Relaxed structures: I41/amd Sn(100) on Pm-3m BaZrO3(110)

4 cells of Sn(100) on 3 of BaZrO3(110), with [010] along [1-10]; the film is strained by +1.6% and −1.2% in the plane and −0.5% along its normal. The learned potential PET-MAD placed the film on the substrate, for up to three pairs of terminations. DFT then relaxed up to 6 Å on each side of the interface, with the rest of the substrate held and the rest of the film rigid, and the same atoms of each slab alone.

The interface (Ba21O63Sn32Zr21), relaxed in r2SCAN+rVV10:
137
Lattice="0 5.9322 0 -12.5841 0 0 0 0 44.8" pbc="T T F"
O -10.484 4.788 7.119
O -6.289 4.788 7.119
O -2.095 4.788 7.119
Ba -12.582 0.053 8.114
Ba -8.388 0.053 8.114
Ba -4.193 0.053 8.114
O -12.581 2.798 8.061
O -8.386 2.798 8.061
O -4.192 2.798 8.061
Zr -10.486 3.191 8.186
Zr -6.291 3.191 8.186
Zr -2.096 3.191 8.186
O -10.486 1.334 9.507
O -6.291 1.334 9.507
O -2.096 1.334 9.507
O -10.488 4.259 9.833
O -6.294 4.259 9.833
O -2.099 4.259 9.833
Zr -10.487 0.036 11.117
Zr -6.292 0.036 11.117
Zr -2.097 0.036 11.117
O -8.389 5.914 11.116
O -4.194 5.914 11.116
O 0.001 5.914 11.116
Ba -8.389 2.973 11.163
Ba -4.194 2.973 11.163
Ba 0.001 2.973 11.163
O -10.487 1.483 12.615
O -6.292 1.483 12.615
O -2.097 1.483 12.615
O -10.487 4.449 12.615
O -6.292 4.449 12.615
O -2.097 4.449 12.615
Ba -8.389 0 14.098
Ba -4.195 0 14.098
Ba 0 0 14.098
Zr -10.487 2.966 14.098
O -8.389 2.966 14.098
Zr -6.292 2.966 14.098
O -4.195 2.966 14.098
Zr -2.097 2.966 14.098
O 0 2.966 14.098
O -10.487 1.483 15.581
O -6.292 1.483 15.581
O -2.097 1.483 15.581
O -10.487 4.449 15.581
O -6.292 4.449 15.581
O -2.097 4.449 15.581
Zr -10.487 0 17.064
O -8.389 0 17.064
Zr -6.292 0 17.064
O -4.195 0 17.064
Zr -2.097 0 17.064
O 0 0 17.064
Ba -8.389 2.966 17.064
Ba -4.195 2.966 17.064
Ba 0 2.966 17.064
O -10.487 1.483 18.547
O -6.292 1.483 18.547
O -2.097 1.483 18.547
O -10.487 4.449 18.547
O -6.292 4.449 18.547
O -2.097 4.449 18.547
Ba -8.389 0 20.03
Ba -4.195 0 20.03
Ba 0 0 20.03
Zr -10.487 2.966 20.03
O -8.389 2.966 20.03
Zr -6.292 2.966 20.03
O -4.195 2.966 20.03
Zr -2.097 2.966 20.03
O 0 2.966 20.03
O -10.487 1.483 21.513
O -6.292 1.483 21.513
O -2.097 1.483 21.513
O -10.487 4.449 21.513
O -6.292 4.449 21.513
O -2.097 4.449 21.513
O -12.577 0.008 22.993
Zr -10.478 0.021 23.004
Zr -6.302 0.015 23.003
O -4.202 0.004 22.996
Zr -2.099 0.015 22.988
Ba -8.39 2.97 22.985
Ba -4.197 2.98 22.961
Ba -0.004 2.977 22.965
O -8.394 5.922 22.971
O -10.488 4.294 24.349
O -6.314 4.277 24.313
O -2.087 4.282 24.292
O -6.335 1.305 24.643
O -2.096 1.325 24.596
O -10.452 1.309 24.655
O -0.01 2.836 25.817
O -4.194 2.876 25.773
Ba -0.025 0.044 25.942
O -8.395 2.922 25.895
Zr -10.501 3.089 25.917
Zr -6.284 3.08 25.901
Zr -2.105 3.072 25.88
Ba -4.177 0.056 25.953
Ba -8.383 5.93 26.084
O -2.077 4.718 27.014
O -6.185 4.683 27.087
O -10.62 4.644 27.165
Sn -2.418 1.712 28.949
Sn -5.591 1.701 29.05
Sn -11.891 1.706 29.226
Sn -11.494 4.657 29.217
Sn -5.422 4.658 29.163
Sn -2.24 4.684 29.176
Sn -8.723 1.775 29.27
Sn -8.421 4.711 29.708
Sn -3.566 1.73 31.676
Sn -6.733 1.717 31.864
Sn -0.45 1.714 31.991
Sn -9.919 1.713 32.067
Sn -0.674 4.683 32.133
Sn -10.163 4.679 32.208
Sn -3.755 4.697 32.206
Sn -6.87 4.683 32.263
Sn -11.764 1.721 34.989
Sn -8.618 1.721 34.989
Sn -5.472 1.721 34.989
Sn -2.326 1.721 34.989
Sn -11.453 4.689 34.987
Sn -8.307 4.689 34.987
Sn -5.161 4.689 34.987
Sn -2.015 4.689 34.987
Sn -10.03 1.729 37.725
Sn -6.884 1.729 37.725
Sn -3.738 1.729 37.725
Sn -0.592 1.729 37.725
Sn -10.069 4.697 37.726
Sn -6.923 4.697 37.726
Sn -3.777 4.697 37.726
Sn -0.631 4.697 37.726

The strained slab of I41/amd Sn(100) alone (Sn32), relaxed in r2SCAN+rVV10:
32
Lattice="0 5.9322 0 -12.5841 0 0 0 0 21.6" pbc="T T F"
Sn -11.611 1.728 6.593
Sn -8.465 1.732 6.592
Sn -5.319 1.73 6.592
Sn -2.173 1.73 6.594
Sn -11.605 4.694 6.595
Sn -8.459 4.696 6.594
Sn -5.313 4.696 6.595
Sn -2.167 4.693 6.595
Sn -9.961 1.721 9.318
Sn -6.816 1.72 9.318
Sn -3.668 1.722 9.319
Sn -0.522 1.721 9.32
Sn -10.101 4.686 9.32
Sn -6.953 4.686 9.318
Sn -3.806 4.686 9.32
Sn -0.66 4.686 9.318
Sn -11.752 1.718 12.271
Sn -8.606 1.718 12.271
Sn -5.46 1.718 12.271
Sn -2.314 1.718 12.271
Sn -11.441 4.686 12.269
Sn -8.296 4.686 12.269
Sn -5.149 4.686 12.269
Sn -2.003 4.686 12.269
Sn -10.018 1.726 15.007
Sn -6.872 1.726 15.007
Sn -3.726 1.726 15.007
Sn -0.58 1.726 15.007
Sn -10.057 4.694 15.008
Sn -6.912 4.694 15.008
Sn -3.765 4.694 15.008
Sn -0.619 4.694 15.008
